Relaxed structures: Im-3m Fe(100) on I4/mmm Hf3Te2(001)

8 cells of Fe(100) on 5 of Hf3Te2(001), with [011] along [2-10]; the film is strained by +1.9% and +1.9% in the plane and −2.1% along its normal. The learned potential PET-MAD placed the film on the substrate, for up to three pairs of terminations. DFT then relaxed up to 6 Å on each side of the interface, with the rest of the substrate held and the rest of the film rigid, and the same atoms of each slab alone.

The interface (Fe72Hf30Te20), relaxed in r2SCAN+rVV10:
122
Lattice="3.6801 7.3601 0 -7.3601 3.6801 0 0 0 43.2" pbc="T T F"
Te -1.835 1.838 7.373
Te -5.515 5.519 7.373
Te -1.835 5.519 7.373
Te 1.845 5.519 7.373
Te -1.835 9.198 7.373
Hf -7.358 3.678 8.695
Hf -3.678 3.678 8.695
Hf 0.002 3.678 8.695
Hf -3.678 7.358 8.695
Hf 0.002 7.358 8.695
Hf -1.838 1.838 10.379
Hf -5.518 5.518 10.379
Hf -1.838 5.518 10.379
Hf 1.842 5.518 10.379
Hf -1.838 9.198 10.379
Hf 0 0 12.079
Hf -3.68 3.68 12.079
Hf 0 3.68 12.079
Hf -3.68 7.36 12.079
Hf 0 7.36 12.079
Te -1.84 1.84 13.394
Te -5.52 5.52 13.394
Te -1.84 5.52 13.394
Te 1.84 5.52 13.394
Te -1.84 9.2 13.394
Te 0 0 16.477
Te -3.68 3.68 16.477
Te 0 3.68 16.477
Te -3.68 7.36 16.477
Te 0 7.36 16.477
Hf -1.84 1.84 17.792
Hf -5.52 5.52 17.792
Hf -1.84 5.52 17.792
Hf 1.84 5.52 17.792
Hf -1.84 9.2 17.792
Hf -0.01 0.015 19.471
Hf -3.67 3.665 19.471
Hf -0.015 3.67 19.471
Hf -3.68 7.361 19.522
Hf 0.015 7.37 19.471
Hf -1.84 1.841 21.217
Hf -5.521 5.531 21.154
Hf -1.85 5.519 21.154
Hf 1.851 5.522 21.154
Hf -1.838 9.191 21.154
Te -3.72 3.714 22.444
Te 0.034 3.721 22.444
Te -0.033 7.321 22.445
Te -3.639 11.007 22.445
Te -3.679 7.361 22.656
Fe 1.731 4.535 24.635
Fe -4.528 5.411 24.636
Fe -1.725 6.512 24.636
Fe -2.825 9.315 24.635
Fe 0.052 1.042 24.785
Fe -3.723 2.646 24.787
Fe -1.033 3.73 24.787
Fe 1.042 7.315 24.786
Fe -3.676 7.364 25.986
Fe -1.836 1.843 26.091
Fe 0.943 2.779 26.075
Fe -5.516 3.683 26.064
Fe -2.772 4.622 26.075
Fe 0.004 5.523 26.065
Fe 2.781 6.424 26.075
Fe -0.935 8.267 26.075
Fe 1.855 4.592 27.438
Fe -4.585 5.534 27.438
Fe -1.846 6.455 27.438
Fe -2.767 9.193 27.437
Fe 0.011 0.935 27.464
Fe -3.682 2.751 27.464
Fe -0.928 3.69 27.464
Fe 0.936 7.356 27.464
Fe 0.928 2.768 28.843
Fe -5.516 3.683 28.844
Fe -2.761 4.607 28.843
Fe 0.004 5.523 28.844
Fe 2.769 6.439 28.843
Fe -3.676 7.364 28.833
Fe -0.92 8.278 28.843
Fe -1.836 1.843 28.856
Fe 0.004 0.923 30.227
Fe -3.676 2.763 30.227
Fe -0.916 3.683 30.227
Fe 1.844 4.603 30.227
Fe -4.596 5.523 30.227
Fe -1.836 6.443 30.227
Fe 0.925 7.363 30.227
Fe -2.756 9.203 30.227
Fe -1.836 1.843 31.625
Fe 0.924 2.763 31.625
Fe -5.516 3.683 31.625
Fe -2.756 4.603 31.625
Fe 0.004 5.523 31.625
Fe 2.764 6.443 31.625
Fe -3.676 7.363 31.625
Fe -0.916 8.283 31.625
Fe 0.004 0.923 33.022
Fe -3.676 2.763 33.022
Fe -0.916 3.683 33.022
Fe 1.844 4.603 33.022
Fe -4.596 5.523 33.022
Fe -1.836 6.443 33.022
Fe 0.925 7.363 33.022
Fe -2.756 9.203 33.022
Fe -1.836 1.843 34.42
Fe 0.924 2.763 34.42
Fe -5.516 3.683 34.42
Fe -2.756 4.603 34.42
Fe 0.004 5.523 34.42
Fe 2.764 6.443 34.42
Fe -3.676 7.363 34.42
Fe -0.916 8.283 34.42
Fe 0.004 0.923 35.817
Fe -3.676 2.763 35.817
Fe -0.916 3.683 35.817
Fe 1.844 4.603 35.817
Fe -4.596 5.523 35.817
Fe -1.836 6.443 35.817
Fe 0.925 7.363 35.817
Fe -2.756 9.203 35.817

The strained slab of Im-3m Fe(100) alone (Fe72), relaxed in r2SCAN+rVV10:
72
Lattice="3.6801 7.3601 0 -7.3601 3.6801 0 0 0 25.6" pbc="T T F"
Fe 0.005 0.923 7.265
Fe -3.675 2.763 7.265
Fe -0.915 3.683 7.265
Fe 1.845 4.603 7.265
Fe -4.595 5.523 7.265
Fe -1.835 6.443 7.265
Fe 0.925 7.363 7.265
Fe -2.755 9.203 7.265
Fe -1.835 1.843 8.586
Fe 0.925 2.763 8.586
Fe -5.515 3.683 8.586
Fe -2.755 4.603 8.586
Fe 0.005 5.523 8.586
Fe 2.765 6.443 8.586
Fe -3.675 7.363 8.586
Fe -0.915 8.283 8.586
Fe 0.005 0.923 9.998
Fe -3.675 2.763 9.998
Fe -0.915 3.683 9.998
Fe 1.845 4.603 9.998
Fe -4.595 5.523 9.998
Fe -1.835 6.443 9.998
Fe 0.925 7.364 9.998
Fe -2.755 9.204 9.998
Fe -1.835 1.843 11.405
Fe 0.925 2.763 11.405
Fe -5.515 3.683 11.405
Fe -2.755 4.603 11.405
Fe 0.005 5.523 11.405
Fe 2.765 6.443 11.405
Fe -3.675 7.363 11.405
Fe -0.915 8.283 11.405
Fe 0.005 0.923 12.8
Fe -3.675 2.763 12.8
Fe -0.915 3.683 12.8
Fe 1.845 4.603 12.8
Fe -4.595 5.523 12.8
Fe -1.835 6.443 12.8
Fe 0.925 7.363 12.8
Fe -2.755 9.203 12.8
Fe -1.835 1.843 14.198
Fe 0.925 2.763 14.198
Fe -5.515 3.683 14.198
Fe -2.755 4.603 14.198
Fe 0.005 5.523 14.198
Fe 2.765 6.443 14.198
Fe -3.675 7.363 14.198
Fe -0.915 8.283 14.198
Fe 0.005 0.923 15.595
Fe -3.675 2.763 15.595
Fe -0.915 3.683 15.595
Fe 1.845 4.603 15.595
Fe -4.595 5.523 15.595
Fe -1.835 6.443 15.595
Fe 0.925 7.363 15.595
Fe -2.755 9.203 15.595
Fe -1.835 1.843 16.993
Fe 0.925 2.763 16.993
Fe -5.515 3.683 16.993
Fe -2.755 4.603 16.993
Fe 0.005 5.523 16.993
Fe 2.765 6.443 16.993
Fe -3.675 7.363 16.993
Fe -0.915 8.283 16.993
Fe 0.005 0.923 18.39
Fe -3.675 2.763 18.39
Fe -0.915 3.683 18.39
Fe 1.845 4.603 18.39
Fe -4.595 5.523 18.39
Fe -1.835 6.443 18.39
Fe 0.925 7.363 18.39
Fe -2.755 9.203 18.39
